Relaxed point defects in Dy2O3 (C2/m)

Each is one defect in a periodic cell, named by the atoms that it adds and removes. Nearby atoms may have rearranged, and its site needn't be the most stable one. Unless it was free, the lattice is the bulk crystal's, which may come from another functional.

O in place of one Dy atom (Dy29O46, charge -5), loosely relaxed in r2SCAN:
75
Lattice="-5.4484 1.7426 -8.4656 1.5074 -6.9705 -8.4623 -6.9558 -8.7131 -0.0033" pbc="T T T"
Dy -8.546 -10.344 -15.744
Dy -4.801 -7.086 -15.248
O -9.601 -12.137 -14.422
O -4.772 -8.943 -14.019
O -6.776 -7.083 -14.04
O -4.726 -5.249 -14.029
O -7.5 -10.409 -13.705
Dy -9.736 -10.419 -12.785
Dy -2.828 -5.259 -12.774
Dy -6.537 -5.248 -12.727
Dy -6.616 -12.202 -12.634
Dy -6.53 -8.696 -12.588
O -1.889 -7.015 -11.795
O -9.019 -8.653 -11.662
O -9.195 -12.188 -11.529
O -4.597 -8.566 -11.36
O -4.543 -1.693 -11.378
O -4.547 -5.332 -11.349
O -6.903 -3.424 -11.097
O -6.968 -6.887 -10.988
O -6.83 -13.89 -10.917
O -6.877 -10.507 -10.936
Dy -4.68 -3.548 -10.167
Dy -4.693 -10.383 -10.133
Dy -4.83 -0.047 -9.924
Dy -0.872 -6.972 -9.741
Dy -7.931 -12.219 -9.636
Dy -7.934 -8.726 -9.611
Dy -8.005 -5.23 -9.589
Dy -4.999 -6.932 -9.521
O -2.834 -6.952 -9.083
O -5.762 -8.963 -8.804
O -5.788 -4.912 -8.841
O -3.043 -10.313 -8.681
O -9.981 -8.806 -8.707
O -3.033 -3.618 -8.699
O -10.006 -5.174 -8.508
O -5.383 -12.15 -8.416
O -12.351 -7.01 -8.432
O -5.428 -1.791 -8.446
O -0.911 -8.702 -8.316
O -8.042 -6.982 -8.335
O -0.882 -5.26 -8.305
O -8.003 -10.538 -8.171
O -8.024 -3.395 -8.191
Dy -9.979 -7.001 -7.303
O -4.454 -6.907 -7.332
Dy -3.082 -1.842 -7.299
Dy -2.953 -8.542 -7.233
Dy -2.909 -5.363 -7.238
Dy -6.142 -10.21 -6.969
Dy -6.163 -3.712 -6.983
Dy 0.71 -5.146 -6.8
O -4.028 -10.202 -6.08
O -4.026 -3.705 -6.062
O -4.155 -0.115 -6.084
O -6.209 -11.984 -5.574
O -1.282 -5.124 -5.588
O -6.414 -5.149 -5.452
O -6.371 -8.77 -5.432
O -2.001 -1.792 -5.287
O -9.059 -6.964 -5.242
O -3.205 -6.985 -5.138
Dy -4.537 -5.309 -4.28
Dy -4.359 -1.758 -4.302
Dy -8.138 -8.695 -4.208
Dy -4.501 -8.664 -4.222
Dy -0.993 -3.448 -4.206
O -3.89 -3.545 -3.064
O -6.233 -5.224 -2.876
O -6.241 -8.796 -2.806
O -4.199 -6.969 -2.714
O -1.431 -1.881 -2.454
Dy -6.162 -6.965 -1.55
Dy -2.557 -3.484 -1.212

O in place of one Dy atom (Dy29O46, charge +2, atomic moments summing to 0.8 μB), loosely relaxed in r2SCAN:
75
Lattice="-5.4484 1.7426 -8.4656 1.5074 -6.9705 -8.4623 -6.9558 -8.7131 -0.0033" pbc="T T T"
Dy -8.355 -10.418 -15.724
Dy -4.606 -6.923 -15.491
O -9.382 -12.035 -14.472
O -5.069 -5.282 -14.169
O -4.821 -8.562 -14.052
O -6.914 -10.422 -13.974
O -7.562 -7.003 -13.722
O -2.718 -6.418 -12.921
Dy -9.908 -10.475 -12.84
Dy -6.455 -12.235 -12.695
Dy -6.54 -8.637 -12.715
Dy -6.647 -5.227 -12.725
O -1.801 -7.102 -11.995
O -8.186 -11.27 -11.434
O -9.426 -8.723 -11.429
O -4.753 -5.204 -11.374
O -4.597 -1.873 -11.366
O -4.646 -8.758 -11.338
O -7.02 -10.387 -11.062
O -6.844 -13.918 -10.884
O -6.93 -7.013 -10.93
O -6.865 -3.568 -10.923
Dy -11.562 -8.728 -10.15
Dy -4.75 -10.465 -9.916
Dy -4.876 -7.019 -9.943
Dy -4.855 -3.458 -9.885
Dy -7.99 -5.223 -9.688
Dy -8.104 -8.651 -9.636
Dy -0.812 -6.965 -9.557
Dy -7.736 -12.31 -9.45
O -2.956 -6.984 -8.864
O -2.935 -3.504 -8.784
O -2.999 -10.459 -8.735
O -9.982 -5.211 -8.641
O -5.587 -12.174 -8.518
O -10.08 -8.668 -8.474
O 1.407 -6.962 -8.536
O -5.432 -5.256 -8.476
O -5.503 -1.747 -8.514
O -5.415 -8.724 -8.449
O -7.897 -10.409 -8.324
O -7.939 -6.947 -8.283
O -7.891 -3.486 -8.318
O -0.978 -8.729 -8.174
O -0.958 -5.288 -8.087
Dy -3.062 -8.688 -7.336
Dy -3.065 -5.267 -7.341
Dy -2.907 -1.824 -7.298
Dy -9.85 -6.857 -7.109
Dy 0.917 -5.307 -6.88
Dy -6.317 -10.514 -6.793
Dy -6.278 -6.987 -6.817
Dy -6.324 -3.441 -6.807
O -4.094 -6.979 -6.141
O -4.125 -3.356 -6.075
O -4.125 -10.613 -5.976
O -3.911 0.063 -5.86
O -6.39 -12.331 -5.557
O -6.214 -8.765 -5.552
O -6.19 -5.202 -5.555
O -8.335 -6.973 -5.519
O -1.549 -1.781 -5.511
O -2.108 -5.215 -5.247
Dy -4.337 -8.742 -4.329
Dy -4.296 -5.234 -4.336
Dy -4.481 -1.864 -4.324
Dy -7.989 -8.736 -4.196
Dy -1.166 -3.529 -4.153
O -3.538 -3.469 -3.184
O -3.85 -6.973 -3.054
O -6.136 -8.691 -2.934
O -6.126 -5.128 -2.899
O -1.357 -1.724 -2.434
Dy -6.124 -6.953 -1.666
Dy -2.461 -3.459 -1.189

O in place of one Dy atom (Dy29O46, charge -2, atomic moments summing to 0.9 μB), loosely relaxed in r2SCAN:
75
Lattice="-5.4484 1.7426 -8.4656 1.5074 -6.9705 -8.4623 -6.9558 -8.7131 -0.0033" pbc="T T T"
Dy -8.401 -10.473 -15.795
Dy -4.605 -6.96 -15.417
O -9.534 -12.085 -14.773
O -5.225 -5.298 -14.238
O -4.903 -8.67 -14.055
O -7.284 -10.494 -13.793
O -7.556 -7.062 -13.688
Dy -9.874 -10.523 -12.926
Dy -6.434 -12.215 -12.617
Dy -6.588 -8.736 -12.627
Dy -6.648 -5.263 -12.627
O -8.807 -12.46 -12.384
O -9.224 -8.808 -11.59
O -1.79 -7.15 -11.582
O -4.56 -8.71 -11.387
O -4.795 -5.277 -11.354
O -4.592 -1.807 -11.448
O -9.367 -12.339 -11.169
O -6.787 -13.865 -10.875
O -6.866 -10.508 -10.912
O -6.886 -7.088 -10.881
O -6.863 -3.471 -10.863
Dy -11.564 -8.752 -10.157
Dy -4.765 -6.957 -10.056
Dy -4.73 -3.548 -10.094
Dy -4.748 -10.43 -10.03
Dy -7.971 -8.728 -9.653
Dy -0.916 -7.018 -9.6
Dy -7.892 -5.254 -9.644
Dy -7.775 -12.245 -9.481
O -2.992 -10.478 -8.756
O -9.951 -8.687 -8.705
O -2.989 -6.997 -8.746
O -9.894 -5.257 -8.748
O -2.969 -3.51 -8.716
O -5.559 -12.185 -8.546
O 1.478 -6.964 -8.503
O -5.45 -5.247 -8.45
O -5.439 -1.786 -8.506
O -5.437 -8.774 -8.436
O -7.917 -7.001 -8.26
O -7.925 -10.439 -8.218
O -0.998 -8.766 -8.187
O -0.995 -5.263 -8.171
O -7.894 -3.506 -8.238
Dy -3.048 -8.729 -7.324
Dy -3.058 -5.253 -7.319
Dy -3.009 -1.759 -7.316
Dy -9.943 -6.979 -7.148
Dy -6.231 -10.477 -6.859
Dy 0.773 -5.325 -6.877
Dy -6.163 -3.449 -6.905
Dy -6.302 -6.988 -6.794
O -4.029 -0.1 -6.167
O -4.126 -10.581 -6.077
O -4.129 -7.001 -6.1
O -4.08 -3.443 -6.102
O -6.416 -12.262 -5.595
O -6.286 -8.786 -5.533
O -8.386 -6.959 -5.515
O -6.235 -5.161 -5.54
O -1.83 -1.729 -5.328
O -2.045 -5.212 -5.243
Dy -4.32 -8.736 -4.344
Dy -4.255 -5.181 -4.337
Dy -4.304 -1.596 -4.339
Dy -8.156 -8.681 -4.126
Dy -1.188 -3.482 -4.125
O -3.578 -6.988 -3.173
O -3.502 -3.415 -3.224
O -6.091 -8.684 -2.918
O -5.994 -5.203 -2.883
O -1.276 -1.819 -2.346
Dy -6.184 -6.981 -1.578
Dy -2.435 -3.491 -1.185

O in place of one Dy atom (Dy29O46, charge -4, atomic moments summing to 0.9 μB), loosely relaxed in r2SCAN:
75
Lattice="-5.4484 1.7426 -8.4656 1.5074 -6.9705 -8.4623 -6.9558 -8.7131 -0.0033" pbc="T T T"
Dy -8.544 -10.37 -15.741
Dy -4.791 -7.081 -15.244
O -9.598 -12.15 -14.427
O -4.772 -8.943 -14.017
O -6.778 -7.079 -14.028
O -4.739 -5.242 -14.026
O -7.48 -10.434 -13.717
Dy -9.733 -10.43 -12.776
Dy -2.827 -5.256 -12.777
Dy -6.55 -5.231 -12.739
Dy -6.597 -12.216 -12.645
Dy -6.541 -8.719 -12.595
O -9.006 -8.666 -11.662
O -1.924 -7.006 -11.732
O -9.197 -12.198 -11.522
O -4.613 -8.548 -11.363
O -4.569 -5.328 -11.359
O -4.542 -1.69 -11.371
O -6.914 -3.409 -11.1
O -6.978 -6.878 -11.02
O -6.83 -13.918 -10.9
O -6.872 -10.514 -10.938
Dy -4.677 -3.542 -10.151
Dy -4.684 -10.384 -10.136
Dy -4.831 -0.042 -9.916
Dy -0.897 -6.969 -9.713
Dy -5.056 -6.928 -9.694
Dy -7.917 -12.215 -9.642
Dy -7.945 -8.739 -9.606
Dy -8.011 -5.225 -9.585
O -2.927 -6.956 -8.97
O -5.76 -8.947 -8.814
O -5.785 -4.929 -8.842
O -3.042 -10.331 -8.666
O -9.984 -8.796 -8.694
O -3.023 -3.603 -8.687
O -10.009 -5.188 -8.518
O -5.393 -12.158 -8.421
O -5.429 -1.794 -8.442
O -5.437 1.706 -8.444
O -0.923 -8.703 -8.307
O -8.026 -6.983 -8.343
O -0.904 -5.261 -8.295
O -8 -10.534 -8.167
O -8.024 -3.403 -8.192
O -4.377 -6.927 -7.476
Dy -9.957 -7.003 -7.297
Dy -3.079 -1.823 -7.293
Dy -2.887 -8.618 -7.201
Dy -2.854 -5.292 -7.196
Dy -6.14 -10.215 -6.974
Dy -6.171 -3.706 -6.981
Dy 0.719 -5.145 -6.806
O -4.017 -10.217 -6.069
O -4.019 -3.693 -6.051
O -4.158 -0.1 -6.064
O -6.202 -11.984 -5.574
O -1.285 -5.107 -5.578
O -6.376 -5.195 -5.476
O -6.352 -8.746 -5.449
O -2.006 -1.778 -5.271
O -9.055 -6.974 -5.232
O -3.269 -6.969 -5.239
Dy -4.356 -1.748 -4.297
Dy -8.126 -8.697 -4.199
Dy -4.494 -8.673 -4.207
Dy -4.529 -5.288 -4.249
Dy -0.978 -3.428 -4.197
O -3.927 -3.519 -3.026
O -6.237 -5.229 -2.877
O -6.224 -8.802 -2.812
O -4.175 -6.964 -2.732
O -1.434 -1.858 -2.438
Dy -6.165 -6.972 -1.557
Dy -2.555 -3.488 -1.214

Dy in place of one O atom (Dy31O44, charge +1), loosely relaxed in r2SCAN:
75
Lattice="-5.4484 1.7426 -8.4656 1.5074 -6.9705 -8.4623 -6.9558 -8.7131 -0.0033" pbc="T T T"
Dy -4.88 -7.175 -15.241
O -9.583 -12.168 -14.581
O -4.692 -5.281 -14.109
O -4.913 -8.972 -13.996
O -7.053 -6.998 -13.928
O -7.533 -10.567 -13.728
Dy -9.748 -10.494 -12.805
Dy -2.743 -5.26 -12.8
Dy -6.419 -5.259 -12.694
Dy -6.656 -8.776 -12.635
Dy -6.612 -12.195 -12.327
O -8.97 -8.695 -11.731
O -2.013 -7.02 -11.662
O -9.014 -12.216 -11.587
O -4.592 -8.681 -11.41
O -4.52 -5.257 -11.425
O -4.587 -1.83 -11.408
O -6.77 -13.908 -10.861
O -6.878 -10.425 -10.863
O -6.862 -6.905 -10.949
O -6.852 -3.615 -10.916
Dy -4.715 -6.956 -10.091
Dy -4.706 -3.535 -10.078
Dy -4.843 -0.131 -10.06
Dy -4.819 -10.356 -10.034
Dy -8.014 -5.241 -9.805
Dy -7.952 -12.185 -9.576
Dy -7.955 -8.654 -9.636
Dy -0.94 -6.993 -9.647
O -3.007 -10.347 -8.815
O -9.977 -8.771 -8.818
O -3.001 -6.993 -8.719
O -3.011 -3.482 -8.696
O -5.562 -8.676 -8.553
O -10.008 -5.283 -8.643
O -5.332 -5.266 -8.468
O -5.6 -1.917 -8.547
O -5.484 -12.054 -8.445
O -7.969 -10.416 -8.253
O -0.969 -8.759 -8.292
O -0.999 -5.228 -8.266
O -7.891 -6.881 -8.209
O -8.062 -3.615 -8.154
Dy -3.443 -11.993 -7.493
Dy -10.779 -7.213 -7.514
Dy -2.925 -8.689 -7.297
Dy -2.978 -5.241 -7.315
Dy -3.011 -1.747 -7.299
Dy -6.012 -7.03 -7.03
Dy -6.114 -3.541 -7.013
Dy -6.357 -10.382 -6.822
Dy 0.6 -5.168 -6.811
Dy -8.749 -5.419 -6.723
O -4.148 -10.31 -6.131
O -4.011 -6.967 -5.988
O -4.074 -3.585 -6.047
O -4.2 -0.232 -6.01
O -6.616 -5.337 -5.686
O -6.414 -8.606 -5.567
O -6.304 -12.11 -5.54
O -1.601 -5.273 -5.457
O -1.777 -1.765 -5.404
O -9.039 -6.938 -5.144
Dy -4.459 -8.737 -4.326
Dy -4.429 -5.228 -4.347
Dy -4.361 -1.811 -4.332
Dy -1.148 -3.507 -4.161
Dy -8.16 -8.729 -4.143
O -3.479 -3.577 -3.259
O -3.949 -6.983 -3.061
O -6.106 -5.096 -2.954
O -6.158 -8.82 -2.923
O -1.435 -1.827 -2.463
Dy -6.119 -6.975 -1.734
Dy -2.468 -3.562 -1.192

Dy in place of one O atom (Dy31O44, charge +3), loosely relaxed in r2SCAN:
75
Lattice="-5.4484 1.7426 -8.4656 1.5074 -6.9705 -8.4623 -6.9558 -8.7131 -0.0033" pbc="T T T"
Dy -8.41 -10.475 -15.716
Dy -4.703 -7.143 -15.243
O -9.574 -12.205 -14.535
O -4.753 -5.3 -14.022
O -4.747 -8.869 -13.931
O -7.066 -6.981 -13.855
O -7.362 -10.461 -13.693
Dy -2.752 -5.264 -13.156
Dy -9.705 -10.499 -12.773
Dy -6.632 -12.238 -12.591
Dy -6.49 -8.725 -12.598
Dy -6.424 -5.274 -12.632
O -8.828 -12.304 -11.734
O -1.849 -6.918 -11.697
O -9.265 -8.743 -11.465
O -4.503 -1.954 -11.37
O -4.502 -8.573 -11.347
O -4.277 -5.258 -11.242
O -6.883 -3.572 -10.954
O -6.874 -6.936 -10.947
O -6.801 -13.955 -10.817
O -6.735 -10.336 -10.798
Dy -2.247 -5.221 -10.316
Dy -11.455 -8.852 -10.16
Dy -4.485 -10.377 -10.134
Dy -4.883 -7.025 -9.882
Dy -4.896 -3.485 -9.883
Dy -7.974 -5.247 -9.663
Dy -7.934 -8.728 -9.641
Dy -0.491 -7.251 -9.497
Dy -7.367 -11.983 -9.417
O -2.864 -6.906 -8.842
O -2.873 -3.601 -8.839
O -9.901 -8.783 -8.669
O -9.943 -5.241 -8.665
O -2.955 -10.478 -8.617
O -5.421 -12.107 -8.427
O -5.289 -8.668 -8.372
O -5.46 -5.265 -8.424
O -5.334 -1.881 -8.36
O -7.864 -6.991 -8.271
O -0.874 -5.26 -8.311
O -0.911 -8.844 -8.186
O -7.884 -3.541 -8.207
O -7.858 -10.393 -8.086
Dy -9.889 -7.015 -7.383
Dy -2.941 -8.704 -7.269
Dy -2.987 -1.823 -7.279
Dy -2.889 -5.274 -7.174
Dy -6.012 -10.382 -6.868
Dy -6.19 -6.984 -6.846
Dy 0.674 -5.195 -6.764
Dy -6.162 -3.581 -6.841
O -4.078 -0.081 -6.07
O -3.974 -10.386 -5.961
O -3.999 -6.949 -6.009
O -4.002 -3.633 -6.032
O -6.25 -12.093 -5.52
O -6.325 -8.7 -5.522
O -6.363 -5.29 -5.519
O -1.478 -5.268 -5.452
O -8.853 -7.003 -5.364
O -1.973 -1.815 -5.197
Dy -4.388 -8.741 -4.271
Dy -4.451 -5.246 -4.27
Dy -4.241 -1.751 -4.285
Dy -8.118 -8.744 -4.157
Dy -1.008 -3.522 -4.148
O -3.935 -6.982 -2.99
O -3.857 -3.521 -2.981
O -6.155 -8.796 -2.904
O -6.182 -5.191 -2.908
O -1.294 -1.938 -2.367
Dy -6.068 -6.991 -1.69
Dy -2.501 -3.576 -1.165

Dy in place of one O atom (Dy31O44, charge +5), loosely relaxed in r2SCAN:
75
Lattice="-5.4484 1.7426 -8.4656 1.5074 -6.9705 -8.4623 -6.9558 -8.7131 -0.0033" pbc="T T T"
Dy -8.36 -10.418 -15.776
Dy -4.778 -7.009 -15.244
O -9.622 -11.921 -14.555
O -6.987 -10.482 -13.968
O -4.689 -8.805 -14.033
O -4.612 -5.187 -14.041
O -6.916 -6.967 -13.916
Dy -9.827 -10.42 -12.792
Dy -6.458 -8.742 -12.688
Dy -6.484 -5.204 -12.655
Dy -2.75 -5.214 -12.674
Dy -6.604 -12.238 -12.622
O -8.916 -12.155 -11.698
O -9.019 -8.723 -11.639
O -2.023 -6.965 -11.564
O -4.574 -8.651 -11.407
O -4.573 -5.218 -11.376
O -4.528 -1.732 -11.338
O -6.865 -3.427 -10.96
O -6.8 -13.942 -10.878
O -6.778 -10.479 -10.922
O -6.879 -6.978 -10.792
Dy -4.616 -10.439 -10.178
Dy -4.733 -6.958 -10.063
Dy -4.82 -3.485 -10.079
Dy -11.53 -8.69 -10.002
Dy -7.786 -8.805 -9.825
Dy -7.883 -5.132 -9.773
Dy -7.901 -12.184 -9.637
Dy -0.976 -6.977 -9.556
O -3.037 -3.659 -8.809
O -3.03 -10.406 -8.691
O -9.85 -5.249 -8.712
O -5.701 -8.651 -8.559
O -9.598 -8.263 -8.614
O -3.034 -7.017 -8.647
O -5.469 -15.657 -8.495
O -5.529 -12.159 -8.541
O -5.773 -5.348 -8.528
O -5.306 -1.728 -8.495
O -0.907 -8.737 -8.26
O -0.943 -5.225 -8.269
O -7.903 -3.411 -8.334
O -8.055 -10.443 -8.09
Dy -3.451 -2.108 -7.402
Dy -10.627 -6.714 -7.297
Dy -2.879 -5.297 -7.271
Dy -2.836 -8.744 -7.242
Dy -5.957 -10.489 -7.083
Dy -5.871 -6.977 -6.938
Dy -6.419 -3.638 -6.783
Dy 0.536 -5.081 -6.707
Dy -8.661 -8.802 -6.601
O -4.038 -0.077 -6.221
O -4.129 -3.708 -6.125
O -3.987 -10.366 -6.008
O -3.982 -7.045 -6.017
O -6.619 -8.708 -5.714
O -6.374 -11.961 -5.529
O -6.357 -5.426 -5.544
O -1.516 -5.192 -5.466
O -9.008 -7.022 -5.345
O -2.076 -1.672 -5.188
Dy -4.291 -8.719 -4.258
Dy -4.358 -5.239 -4.31
Dy -4.281 -1.7 -4.302
Dy -1.089 -3.415 -4.123
Dy -8.008 -8.702 -3.789
O -3.403 -6.96 -3.31
O -3.691 -3.472 -3.139
O -5.985 -8.66 -2.883
O -6.055 -5.258 -2.936
O -1.235 -1.712 -2.38
Dy -6.263 -6.883 -1.511
Dy -2.496 -3.442 -1.226

Dy in place of one O atom (Dy31O44, charge -1, atomic moments summing to 2 μB), loosely relaxed in r2SCAN:
75
Lattice="-5.4484 1.7426 -8.4656 1.5074 -6.9705 -8.4623 -6.9558 -8.7131 -0.0033" pbc="T T T"
Dy -8.407 -10.445 -15.708
Dy -4.651 -7.015 -15.389
O -9.567 -12.122 -14.611
O -4.908 -5.244 -14.09
O -4.858 -8.665 -13.984
O -7.21 -10.455 -13.811
O -7.465 -6.974 -13.735
Dy -2.748 -5.222 -13.159
Dy -9.857 -10.582 -12.757
Dy -6.595 -5.224 -12.655
Dy -6.575 -12.201 -12.563
Dy -6.561 -8.688 -12.603
O -8.726 -12.223 -11.733
O -1.796 -6.92 -11.699
O -9.149 -8.794 -11.586
O -4.567 -8.64 -11.354
O -4.613 -1.771 -11.379
O -6.929 -6.97 -10.93
O -6.944 -3.487 -10.928
O -6.723 -13.947 -10.85
O -6.759 -10.371 -10.84
Dy -2.728 -5.206 -10.429
Dy -4.608 -10.392 -10.103
Dy -11.597 -8.759 -10.113
Dy -4.986 -7.024 -9.886
Dy -4.988 -3.435 -9.905
Dy -7.968 -8.728 -9.674
Dy -7.969 -5.218 -9.683
Dy -0.705 -7.079 -9.552
Dy -7.645 -12.074 -9.54
O -2.963 -6.973 -8.862
O -2.962 -3.46 -8.874
O -2.994 -10.479 -8.668
O -9.937 -8.7 -8.734
O -9.938 -5.209 -8.706
O -5.54 -12.195 -8.509
O 1.457 -6.981 -8.508
O -5.359 -8.77 -8.352
O -5.402 -1.712 -8.36
O -7.899 -6.982 -8.285
O -5.522 -5.226 -8.26
O -1.019 -5.222 -8.264
O -7.907 -3.483 -8.252
O -7.92 -10.391 -8.16
O -0.989 -8.764 -8.168
Dy -9.928 -6.979 -7.368
Dy -3.059 -8.673 -7.331
Dy -3.107 -5.221 -7.305
Dy -3.051 -1.784 -7.317
Dy -6.139 -10.441 -6.882
Dy 0.718 -5.213 -6.915
Dy -6.269 -6.956 -6.81
Dy -6.26 -3.504 -6.807
O -4.133 -6.976 -6.089
O -4.131 -3.475 -6.062
O -4.071 -0.043 -6.139
O -4.079 -10.522 -6.03
O -6.417 -12.206 -5.584
O -6.343 -8.76 -5.534
O -6.331 -5.245 -5.477
O -8.76 -6.962 -5.407
O -1.984 -5.223 -5.306
O -1.985 -1.755 -5.243
Dy -4.312 -8.755 -4.348
Dy -4.328 -5.203 -4.343
Dy -4.328 -1.642 -4.316
Dy -1.149 -3.497 -4.151
Dy -8.109 -8.715 -4.138
O -3.704 -6.983 -3.128
O -3.711 -3.441 -3.087
O -6.069 -8.744 -2.919
O -6.06 -5.196 -2.895
O -1.339 -1.823 -2.357
Dy -6.14 -6.971 -1.659
Dy -2.53 -3.485 -1.186

Dy in place of one O atom (Dy31O44, charge -3), loosely relaxed in r2SCAN:
75
Lattice="-5.4484 1.7426 -8.4656 1.5074 -6.9705 -8.4623 -6.9558 -8.7131 -0.0033" pbc="T T T"
Dy -8.394 -10.424 -15.679
Dy -4.693 -7.023 -15.324
O -9.536 -12.098 -14.594
O -4.917 -5.182 -14.201
O -4.878 -8.728 -13.993
O -7.179 -10.467 -13.823
O -7.434 -6.957 -13.748
Dy -2.765 -5.23 -13.139
Dy -9.906 -10.668 -12.706
Dy -6.547 -12.2 -12.565
Dy -6.57 -8.689 -12.597
Dy -6.434 -5.222 -12.643
O -8.679 -12.279 -11.703
O -1.737 -6.87 -11.669
O -9.055 -8.83 -11.649
O -4.658 -1.664 -11.374
O -4.604 -8.782 -11.335
O -6.605 -13.943 -10.876
O -6.976 -6.957 -10.934
O -6.981 -3.507 -10.93
O -6.794 -10.399 -10.833
Dy -2.849 -5.214 -10.395
Dy -4.692 -10.429 -10.004
Dy -11.674 -8.741 -10.028
Dy -5.021 -3.401 -9.967
Dy -5.028 -7.053 -9.947
Dy -7.984 -8.752 -9.679
Dy -7.96 -5.219 -9.673
Dy -7.669 -12.127 -9.58
Dy -0.71 -7.021 -9.579
O -3.011 -6.973 -8.872
O -3.007 -3.466 -8.887
O -2.983 -10.465 -8.675
O -9.938 -8.7 -8.747
O -9.93 -5.197 -8.66
O -5.536 -12.172 -8.51
O -5.393 -8.794 -8.332
O -7.907 -7 -8.284
O -5.548 -5.248 -8.28
O -1.01 -5.219 -8.255
O -7.906 -3.462 -8.258
O -5.416 -1.69 -8.337
O -7.931 -10.424 -8.185
O -0.987 -8.728 -8.179
Dy -3.066 -8.652 -7.333
Dy -9.94 -6.988 -7.338
Dy -3.084 -5.222 -7.302
Dy -3.069 -1.793 -7.312
Dy 0.79 -5.183 -6.973
Dy -6.195 -10.439 -6.843
Dy -6.266 -6.958 -6.821
Dy -6.236 -3.515 -6.837
O -4.095 -10.509 -6.055
O -4.13 -6.987 -6.074
O -4.12 -3.468 -6.073
O -4.08 -0.064 -6.133
O -6.434 -12.219 -5.597
O -6.308 -8.743 -5.514
O -6.295 -5.246 -5.482
O -8.693 -6.965 -5.426
O -2.019 -5.248 -5.262
O -1.907 -1.729 -5.294
Dy -4.288 -5.181 -4.35
Dy -4.286 -8.778 -4.345
Dy -4.397 -1.557 -4.269
Dy -1.184 -3.493 -4.162
Dy -8.086 -8.711 -4.129
O -3.595 -3.409 -3.153
O -3.886 -6.99 -3.015
O -6.046 -8.812 -2.924
O -6.035 -5.138 -2.898
O -1.37 -1.798 -2.351
Dy -6.007 -6.979 -1.746
Dy -2.539 -3.456 -1.194
O -6.974 -8.712 -0.052

Dy in place of one O atom (Dy31O44, charge +2, atomic moments summing to 0.9 μB), loosely relaxed in r2SCAN:
75
Lattice="-5.4484 1.7426 -8.4656 1.5074 -6.9705 -8.4623 -6.9558 -8.7131 -0.0033" pbc="T T T"
Dy -4.908 -7.148 -15.231
O -9.578 -12.18 -14.583
O -4.697 -5.281 -14.086
O -4.898 -8.958 -14.005
O -7.021 -7.003 -13.945
O -7.533 -10.571 -13.72
Dy -9.747 -10.493 -12.799
Dy -2.748 -5.259 -12.793
Dy -6.423 -5.259 -12.687
Dy -6.654 -8.777 -12.635
Dy -6.62 -12.199 -12.309
O -8.984 -8.697 -11.722
O -2.016 -7.022 -11.673
O -9.018 -12.221 -11.583
O -4.596 -8.69 -11.415
O -4.524 -5.263 -11.423
O -4.589 -1.839 -11.413
O -6.763 -13.921 -10.863
O -6.885 -10.425 -10.867
O -6.875 -6.908 -10.941
O -6.857 -3.622 -10.912
Dy -4.719 -6.963 -10.096
Dy -4.7 -3.545 -10.086
Dy -4.833 -0.138 -10.098
Dy -4.831 -10.35 -10.027
Dy -8.016 -5.249 -9.796
Dy -0.949 -6.999 -9.66
Dy -7.955 -12.19 -9.572
Dy -7.963 -8.658 -9.634
O -3.01 -10.367 -8.817
O -10.001 -8.774 -8.814
O -3.005 -6.995 -8.724
O -3.012 -3.489 -8.692
O -5.567 -8.671 -8.551
O -10.024 -5.278 -8.641
O -5.611 -1.898 -8.562
O -5.337 -5.266 -8.471
O -5.48 -12.044 -8.442
O -7.968 -10.416 -8.26
O -0.971 -8.755 -8.298
O -0.985 -5.242 -8.275
O -7.922 -6.882 -8.177
O -8.058 -3.617 -8.143
Dy -3.458 -11.988 -7.484
Dy -10.733 -7.214 -7.504
Dy -2.926 -8.692 -7.304
Dy -2.967 -5.248 -7.316
Dy -2.999 -1.758 -7.297
Dy -6.006 -7.027 -7.034
Dy -6.089 -3.526 -7.027
Dy -6.375 -10.381 -6.806
Dy 0.59 -5.186 -6.796
Dy -8.732 -5.388 -6.697
O -4.148 -10.312 -6.134
O -4.006 -6.961 -5.982
O -4.066 -3.583 -6.043
O -4.197 -0.218 -6.049
O -6.629 -5.312 -5.7
O -6.406 -8.595 -5.563
O -6.296 -12.122 -5.542
O -1.566 -5.271 -5.474
O -1.751 -1.761 -5.42
O -9.038 -6.928 -5.158
Dy -4.454 -8.733 -4.328
Dy -4.434 -5.227 -4.338
Dy -4.361 -1.804 -4.329
Dy -1.15 -3.506 -4.168
Dy -8.156 -8.728 -4.15
O -3.479 -3.575 -3.265
O -3.983 -6.976 -3.036
O -6.152 -8.826 -2.929
O -6.109 -5.103 -2.941
O -1.428 -1.822 -2.471
Dy -6.117 -6.99 -1.731
Dy -2.462 -3.555 -1.194
